Relaxed surfaces of CrMn2SbO6 (P21)

Miller indices refer to the conventional cell with roughly a = 5.6 Å, b = 5.2 Å, c = 7.7 Å, beta = 95.9°. A slab's termination, or an adsorbate's site, needn't be the most stable one. Unless it was free, the lattice is the bulk crystal's, which may come from another functional.

A (10-1) slab (6 Cr, 12 Mn, 36 O and 6 Sb atoms, net moment 2 μB), relaxed in r2SCAN+U with the first 22 atoms held:
60
Lattice="5.2688 0 0 0 9.1635 0 0 0 28.2869" pbc="T T F"
Sb 0.048 1.5 11.713
Cr 2.604 3.063 11.857
Mn 0.028 7.324 12.377
O 1.685 1.562 12.808
O 4.347 2.84 12.834
O 4.692 0.062 12.906
O 1.713 4.391 13.04
O 2.058 7.169 12.968
O 4.32 5.67 13.066
Mn 2.662 9.07 13.498
Cr 5.239 4.168 14.017
Sb 2.683 5.732 14.161
Mn 5.2 0.943 14.925
O 3.596 4.292 15.159
O 0.923 5.586 15.198
O 3.221 0.724 15.318
O 0.586 2.809 15.273
O 3.557 7.11 15.393
O 0.961 8.404 15.432
Mn 2.565 2.589 15.666
Sb 0.048 6.964 16.43
Cr 2.604 8.528 16.574
Cr 2.469 6.336 7.878
Mn 5.22 1.773 8.183
O 1.92 1.514 8.3
O 4.456 3.527 8.297
O 4.252 0.031 8.391
O 1.454 4.971 8.388
O 4.171 6.401 8.36
O 1.611 7.882 8.419
Mn 2.549 3.346 8.954
Cr 5.119 7.741 9.399
Sb 2.614 0.147 9.466
Mn 5.081 4.761 9.54
O 0.866 0.024 10.533
O 3.504 7.911 10.54
O 3.408 4.411 10.599
O 0.492 6.295 10.563
O 3.538 1.582 10.668
O 0.975 2.918 10.672
Mn 2.52 6.142 11.072
Mn 0.057 3.685 17.081
O 2.099 3.517 17.617
O 4.641 5.57 17.629
O 4.364 8.34 17.566
O 4.383 1.973 17.7
O 1.608 7.001 17.687
O 1.773 0.68 17.777
Mn 2.734 5.266 18.726
Cr 0.021 0.554 18.771
Sb 2.755 2.108 18.807
Mn 0.084 6.701 19.278
O 1.003 2.041 19.832
O 3.655 0.748 19.891
O 3.631 3.559 19.88
O 0.951 4.961 19.914
O 3.709 6.56 20.046
Mn 2.638 8.185 20.009
O 0.658 8.321 19.973
Sb 0.095 3.532 20.871
